Relaxed surfaces of Al13Ni12Cu2Ge2 (P-3m1)

Miller indices refer to the conventional cell with roughly a = 4.1 Å, c = 24.9 Å. A slab's termination, or an adsorbate's site, needn't be the most stable one. Unless it was free, the lattice is the bulk crystal's, which may come from another functional.

A (0001) slab (13 Al, 2 Cu, 2 Ge and 12 Ni atoms), relaxed in RPBE:
29
Lattice="4.1413 0 0 -2.0707 3.5865 0 0 0 37.9585" pbc="T T F"
Ge 0 2.391 7.102
Cu 2.071 1.195 7.979
Al 0 0 8.85
Ni 0 2.391 9.77
Al 2.071 1.195 10.604
Ni 0 0 11.384
Al 0 2.391 12.272
Ni 2.071 1.195 13.116
Al 0 0 13.929
Ni 0 2.391 14.796
Al 2.071 1.195 15.62
Ni 0 0 16.451
Al 0 2.391 17.313
Ni 2.071 1.195 18.128
Al 0 0 18.979
Ni 0 2.391 19.83
Al 2.071 1.195 20.646
Ni 0 0 21.507
Al 0 2.391 22.339
Ni 2.071 1.195 23.162
Al 0 0 24.03
Ni 0 2.391 24.842
Al 2.071 1.195 25.687
Ni 0 0 26.575
Al 0 2.391 27.354
Ni 2.071 1.195 28.189
Al 0 0 29.109
Cu 0 2.391 29.98
Ge 2.071 1.195 30.857

A (0001) slab with Cl added as an adsorbate (39 Al, 1 Cl, 6 Cu, 6 Ge and 36 Ni atoms), relaxed in RPBE with the first 45 atoms held:
88
Lattice="0 7.173 0 -6.212 3.5865 0 0 0 37.9585" pbc="T T F"
Ge -4.141 2.391 5.852
Ge 0 2.391 5.852
Ge -2.071 5.977 5.852
Cu -2.071 1.195 6.729
Cu -4.141 4.782 6.729
Cu 0 4.782 6.729
Al 0 0 7.6
Al -2.071 3.586 7.6
Al -4.141 7.173 7.6
Ni -4.141 2.391 8.52
Ni 0 2.391 8.52
Ni -2.071 5.977 8.52
Al -2.071 1.195 9.354
Al -4.141 4.782 9.354
Al 0 4.782 9.354
Ni 0 0 10.134
Ni -2.071 3.586 10.134
Ni -4.141 7.173 10.134
Al -4.141 2.391 11.022
Al 0 2.391 11.022
Al -2.071 5.977 11.022
Ni -2.071 1.195 11.866
Ni -4.141 4.782 11.866
Ni 0 4.782 11.866
Al 0 0 12.679
Al -2.071 3.586 12.679
Al -4.141 7.173 12.679
Ni -4.141 2.391 13.546
Ni 0 2.391 13.546
Ni -2.071 5.977 13.546
Al -2.071 1.195 14.37
Al -4.141 4.782 14.37
Al 0 4.782 14.37
Ni 0 0 15.201
Ni -2.071 3.586 15.201
Ni -4.141 7.173 15.201
Al -4.141 2.391 16.063
Al 0 2.391 16.063
Al -2.071 5.977 16.063
Ni -2.071 1.195 16.878
Ni -4.141 4.782 16.878
Ni 0 4.782 16.878
Al 0 0 17.729
Al -2.071 3.586 17.729
Al -4.141 7.173 17.729
Ni -0.004 2.393 18.582
Ni -2.067 5.98 18.582
Ni -4.141 9.56 18.582
Al -2.071 1.195 19.409
Al -4.141 4.782 19.399
Al 0 4.782 19.409
Ni 0 0 20.26
Ni -2.071 3.586 20.26
Ni -4.141 7.173 20.26
Al -0.002 2.392 21.096
Al -2.069 5.979 21.096
Al -4.141 9.562 21.096
Ni -2.071 1.195 21.941
Ni -4.141 4.782 21.907
Ni 0 4.782 21.941
Al -6.21 3.588 22.791
Al -2.073 3.588 22.791
Al -4.141 7.171 22.791
Ni -0.007 2.395 23.611
Ni -2.064 5.981 23.611
Ni -4.141 9.556 23.611
Al -4.141 4.782 24.407
Al -2.071 1.195 24.476
Al 0 4.782 24.476
Ni -6.209 3.588 25.331
Ni -2.074 3.588 25.331
Ni -4.141 7.169 25.331
Al -0.009 2.396 26.125
Al -2.061 5.983 26.125
Al -4.141 9.553 26.125
Ni -4.141 4.782 26.816
Ni -2.071 1.195 27.007
Ni 0 4.782 27.007
Al 0 0 27.881
Al -2.071 3.586 27.881
Al -4.141 7.173 27.881
Cu -0.002 2.392 28.731
Cu -2.068 5.979 28.731
Cu -4.141 9.561 28.731
Ge -4.141 4.782 29.585
Ge -2.071 1.195 29.66
Ge 0 4.782 29.66
Cl -4.141 4.782 31.838

A (0001) slab with Cl added as an adsorbate (39 Al, 1 Cl, 6 Cu, 6 Ge and 36 Ni atoms), relaxed in RPBE with the first 45 atoms held:
88
Lattice="0 7.173 0 -6.212 3.5865 0 0 0 37.9585" pbc="T T F"
Ge -4.141 2.391 5.852
Ge 0 2.391 5.852
Ge -2.071 5.977 5.852
Cu -2.071 1.195 6.729
Cu -4.141 4.782 6.729
Cu 0 4.782 6.729
Al 0 0 7.6
Al -2.071 3.586 7.6
Al -4.141 7.173 7.6
Ni -4.141 2.391 8.52
Ni 0 2.391 8.52
Ni -2.071 5.977 8.52
Al -2.071 1.195 9.354
Al -4.141 4.782 9.354
Al 0 4.782 9.354
Ni 0 0 10.134
Ni -2.071 3.586 10.134
Ni -4.141 7.173 10.134
Al -4.141 2.391 11.022
Al 0 2.391 11.022
Al -2.071 5.977 11.022
Ni -2.071 1.195 11.866
Ni -4.141 4.782 11.866
Ni 0 4.782 11.866
Al 0 0 12.679
Al -2.071 3.586 12.679
Al -4.141 7.173 12.679
Ni -4.141 2.391 13.546
Ni 0 2.391 13.546
Ni -2.071 5.977 13.546
Al -2.071 1.195 14.37
Al -4.141 4.782 14.37
Al 0 4.782 14.37
Ni 0 0 15.201
Ni -2.071 3.586 15.201
Ni -4.141 7.173 15.201
Al -4.141 2.391 16.063
Al 0 2.391 16.063
Al -2.071 5.977 16.063
Ni -2.071 1.195 16.878
Ni -4.141 4.782 16.878
Ni 0 4.782 16.878
Al 0 0 17.729
Al -2.071 3.586 17.729
Al -4.141 7.173 17.729
Ni -4.147 2.394 18.586
Ni -6.21 5.979 18.586
Ni -2.071 5.974 18.586
Al -2.071 1.196 19.397
Al -4.141 4.783 19.407
Al -0.001 4.781 19.407
Ni -6.211 3.586 20.256
Ni -2.072 3.585 20.259
Ni -4.141 7.175 20.259
Al -4.143 2.392 21.097
Al -6.209 5.98 21.1
Al -2.071 5.974 21.1
Ni -2.071 1.195 21.907
Ni -4.14 4.778 21.936
Ni -6.208 8.369 21.936
Al -0.009 0.005 22.782
Al -2.071 3.58 22.789
Al -4.136 7.176 22.789
Ni -4.171 2.408 23.611
Ni -6.193 5.99 23.618
Ni -2.072 5.955 23.618
Al -2.074 1.197 24.412
Al -4.143 4.787 24.487
Al -0.005 4.78 24.487
Ni 0 0 25.299
Ni -2.091 3.579 25.316
Ni -4.145 7.195 25.316
Al -4.152 2.397 26.145
Al -6.196 5.994 26.125
Al -2.077 5.955 26.125
Ni -2.063 1.191 26.841
Ni -4.151 4.752 27.076
Ni -6.191 8.391 27.076
Al -0.038 0.022 27.817
Al -2.086 3.52 27.837
Al -4.092 7.219 27.837
Cu -2.022 5.942 28.715
Cu -6.157 5.953 28.715
Cu -4.202 2.426 28.781
Ge -2.011 1.161 29.554
Ge -0.161 4.637 29.733
Ge -4.096 4.994 29.733
Cl -4.632 2.674 31.187
